Relaxed crystal structures

LuZnAl (Imma), relaxed in PBE:
{"group": "Imma", "cell": {"a": 5.476, "b": 5.384, "c": 7.675}, "sites": [["Lu", "4e", 0, 0.25, 0.8766], ["Zn", "4b", 0, 0, 0.5], ["Al", "4c", 0.25, 0.25, 0.25]]}

YMgAl (Imma), relaxed in PBE:
{"group": "Imma", "cell": {"a": 5.86, "b": 5.717, "c": 8.173}, "sites": [["Y", "4e", 0, 0.25, 0.8805], ["Mg", "4b", 0, 0, 0.5], ["Al", "4c", 0.25, 0.25, 0.25]]}

ScZnAl (Cmcm), relaxed in r2SCAN:
{"group": "Cmcm", "cell": {"a": 5.343, "b": 9.103, "c": 8.481}, "sites": [["Sc", "8f", 0, 0.3344, 0.0668], ["Zn", "4a", 0, 0, 0], ["Zn", "4c", 0, 0.8299, 0.25], ["Al", "8g", 0.2553, 0.0872, 0.25]]}

LuMgAl (Imma), relaxed in PBE:
{"group": "Imma", "cell": {"a": 5.746, "b": 5.648, "c": 8.072}, "sites": [["Lu", "4e", 0, 0.25, 0.8788], ["Mg", "4b", 0, 0, 0.5], ["Al", "4c", 0.25, 0.25, 0.25]]}

LuMgAl (Imma), relaxed in r2SCAN:
{"group": "Imma", "cell": {"a": 5.729, "b": 5.61, "c": 8.033}, "sites": [["Lu", "4e", 0, 0.25, 0.8789], ["Mg", "4b", 0, 0, 0.5], ["Al", "4c", 0.25, 0.25, 0.25]]}

ScZnAl (P4122), relaxed in r2SCAN:
{"group": "P4_122", "cell": {"a": 5.261, "c": 7.458}, "sites": [["Sc", "4c", 0.2527, 0.2527, 0.375], ["Zn", "4a", 0, 0.2477, 0], ["Al", "4b", 0.5, 0.243, 0]]}

ScZnAl (P-62m), relaxed in r2SCAN:
{"group": "P-62m", "cell": {"a": 6.616, "c": 4.236}, "sites": [["Sc", "3f", 0.5535, 0, 0], ["Zn", "3g", 0.2396, 0, 0.5], ["Al", "2d", "1/3", "2/3", 0.5], ["Al", "1a", 0, 0, 0]]}
